Relaxed structures: P63/mmc Ta2AlC(0001) on Fm-3m TiN(100)

8 cells of Ta2AlC(0001) on 7 of TiN(100), with [11-20] along [011]; the film is strained by −1.4% and −2.4% in the plane and +1.8% along its normal. The learned potential PET-MAD placed the film on the substrate, for up to three pairs of terminations. DFT then relaxed up to 6 Å on each side of the interface, with the rest of the substrate held and the rest of the film rigid, and the same atoms of each slab alone.

The interface (16 Al, 16 C, 42 N, 32 Ta and 42 Ti atoms), relaxed in r2SCAN+rVV10:
148
Lattice="2.9929 0 0 0 20.9503 0 0 0 38.4" pbc="T T F"
N 0.001 0 6.8
N 0.001 2.993 6.8
N 0.001 5.985 6.8
N 0.001 8.978 6.8
N 0.001 11.971 6.8
N 0.001 14.964 6.8
N 0.001 17.957 6.8
Ti 1.496 1.494 6.982
Ti 1.496 4.487 6.982
Ti 1.496 7.48 6.982
Ti 1.496 10.473 6.982
Ti 1.496 13.466 6.982
Ti 1.496 16.459 6.982
Ti 1.496 19.451 6.982
Ti 2.991 -0.002 8.983
N 1.496 1.495 8.963
Ti 2.991 2.991 8.983
N 1.496 4.488 8.963
Ti 2.991 5.984 8.983
N 1.496 7.481 8.963
Ti 2.991 8.977 8.983
N 1.496 10.473 8.963
Ti 2.991 11.97 8.983
N 1.496 13.466 8.963
Ti 2.991 14.962 8.983
N 1.496 16.459 8.963
Ti 2.991 17.955 8.983
N 1.496 19.452 8.963
N 2.992 -0.001 11.093
Ti 1.494 1.496 11.063
N 2.992 2.992 11.093
Ti 1.494 4.489 11.063
N 2.992 5.984 11.093
Ti 1.494 7.482 11.063
N 2.992 8.977 11.093
Ti 1.494 10.475 11.063
N 2.992 11.97 11.093
Ti 1.494 13.468 11.063
N 2.992 14.963 11.093
Ti 1.494 16.461 11.063
N 2.992 17.956 11.093
Ti 1.494 19.454 11.063
N 1.495 19.454 13.149
Ti 2.991 0.002 13.18
N 1.495 1.494 13.163
Ti 2.991 2.993 13.192
N 1.495 4.486 13.172
Ti 2.991 5.98 13.226
N 1.495 7.485 13.217
N 1.495 10.472 13.218
Ti 2.991 11.973 13.224
N 1.495 13.469 13.173
Ti 2.991 14.969 13.195
N 1.495 16.463 13.164
Ti 2.991 17.957 13.177
Ti 2.991 8.982 13.258
N 2.991 14.999 15.242
N 2.991 17.969 15.241
Ti 1.495 19.456 15.241
N 2.991 20.942 15.229
Ti 1.495 1.463 15.27
N 2.991 2.963 15.253
Ti 1.495 4.471 15.285
N 2.991 5.986 15.311
Ti 1.495 7.487 15.289
Ti 1.495 10.469 15.292
N 2.991 11.979 15.315
Ti 1.495 13.497 15.287
Ti 1.495 16.492 15.264
N 2.991 8.978 15.388
Ti 2.991 20.872 17.238
Ti 2.991 2.895 17.275
Ti 2.991 5.775 17.335
Ti 2.991 12.189 17.348
Ti 2.991 15.051 17.253
Ti 2.991 18.037 17.258
N 1.495 4.33 17.436
N 1.495 19.452 17.413
Ti 2.991 8.999 17.477
N 1.495 13.625 17.456
N 1.495 1.412 17.652
N 1.495 16.561 17.679
N 1.495 7.385 18.145
N 1.495 10.626 18.236
Ta 1.495 3.975 19.624
Ta 1.495 14.018 19.647
Ta 2.991 16.649 19.63
Ta 1.495 19.459 19.601
Ta 2.991 1.198 19.651
Ta 2.991 6.524 19.848
Ta 2.991 11.33 19.829
Ta 1.495 8.938 19.861
C 1.495 17.656 20.85
C 1.495 2.065 20.883
C 2.991 20.308 20.924
C 2.991 4.662 21.014
C 1.495 12.376 21.006
C 2.991 14.96 20.962
C 1.495 7.218 21.179
C 2.991 9.77 21.192
Ta 1.495 0.236 22.197
Ta 2.991 2.859 22.212
Ta 1.495 15.908 22.213
Ta 2.991 18.531 22.175
Ta 1.495 5.446 22.347
Ta 2.991 13.287 22.279
Ta 2.991 8.069 22.415
Ta 1.495 10.706 22.395
Al 2.991 1.102 24.541
Al 1.495 3.721 24.541
Al 2.991 6.34 24.541
Al 1.495 8.958 24.541
Al 2.991 11.577 24.541
Al 1.495 14.196 24.541
Al 2.991 16.815 24.541
Al 1.495 19.434 24.541
Ta 1.495 0.223 26.794
Ta 2.992 2.841 26.794
Ta 1.495 5.46 26.794
Ta 2.992 8.079 26.794
Ta 1.495 10.698 26.794
Ta 2.992 13.316 26.794
Ta 1.495 15.935 26.794
Ta 2.992 18.554 26.794
C 1.496 1.964 28.086
C 2.993 4.583 28.086
C 1.496 7.202 28.086
C 2.993 9.821 28.086
C 1.496 12.44 28.086
C 2.993 15.058 28.086
C 1.496 17.677 28.086
C 2.993 20.296 28.086
Ta 2.992 1.09 29.362
Ta 1.495 3.708 29.362
Ta 2.992 6.327 29.362
Ta 1.495 8.946 29.362
Ta 2.992 11.565 29.362
Ta 1.495 14.184 29.362
Ta 2.992 16.802 29.362
Ta 1.495 19.421 29.362
Al 1.495 0.216 31.606
Al 2.992 2.835 31.606
Al 1.495 5.453 31.606
Al 2.992 8.072 31.606
Al 1.495 10.691 31.606
Al 2.992 13.31 31.606
Al 1.495 15.929 31.606
Al 2.992 18.547 31.606

The strained slab of P63/mmc Ta2AlC(0001) alone (16 Al, 16 C and 32 Ta atoms), relaxed in r2SCAN+rVV10:
64
Lattice="2.9929 0 0 0 20.9503 0 0 0 25.6" pbc="T T F"
Ta 2.99 1.095 6.904
Ta 1.494 3.714 6.904
Ta 2.99 6.332 6.904
Ta 1.494 8.951 6.904
Ta 2.99 11.57 6.904
Ta 1.494 14.189 6.904
Ta 2.99 16.808 6.904
Ta 1.494 19.426 6.904
C 1.494 1.964 8.145
C 2.99 4.582 8.145
C 1.494 7.201 8.145
C 2.99 9.82 8.145
C 1.494 12.439 8.145
C 2.99 15.057 8.145
C 1.494 17.676 8.145
C 2.99 20.295 8.145
Ta 1.494 0.215 9.427
Ta 2.99 2.834 9.427
Ta 1.494 5.453 9.427
Ta 2.99 8.072 9.427
Ta 1.494 10.691 9.427
Ta 2.99 13.309 9.427
Ta 1.494 15.928 9.427
Ta 2.99 18.547 9.427
Al 2.989 1.103 11.687
Al 1.493 3.722 11.687
Al 2.989 6.341 11.687
Al 1.493 8.96 11.687
Al 2.989 11.579 11.687
Al 1.493 14.197 11.687
Al 2.989 16.816 11.687
Al 1.493 19.435 11.687
Ta 1.493 0.224 13.94
Ta 2.99 2.843 13.94
Ta 1.493 5.461 13.94
Ta 2.99 8.08 13.94
Ta 1.493 10.699 13.94
Ta 2.99 13.318 13.94
Ta 1.493 15.937 13.94
Ta 2.99 18.555 13.94
C 1.494 1.966 15.232
C 2.99 4.585 15.232
C 1.494 7.203 15.232
C 2.99 9.822 15.232
C 1.494 12.441 15.232
C 2.99 15.06 15.232
C 1.494 17.678 15.232
C 2.99 20.297 15.232
Ta 2.99 1.091 16.509
Ta 1.493 3.71 16.509
Ta 2.99 6.328 16.509
Ta 1.493 8.947 16.509
Ta 2.99 11.566 16.509
Ta 1.493 14.185 16.509
Ta 2.99 16.804 16.509
Ta 1.493 19.422 16.509
Al 1.493 0.217 18.752
Al 2.99 2.836 18.752
Al 1.493 5.455 18.752
Al 2.99 8.073 18.752
Al 1.493 10.692 18.752
Al 2.99 13.311 18.752
Al 1.493 15.93 18.752
Al 2.99 18.549 18.752
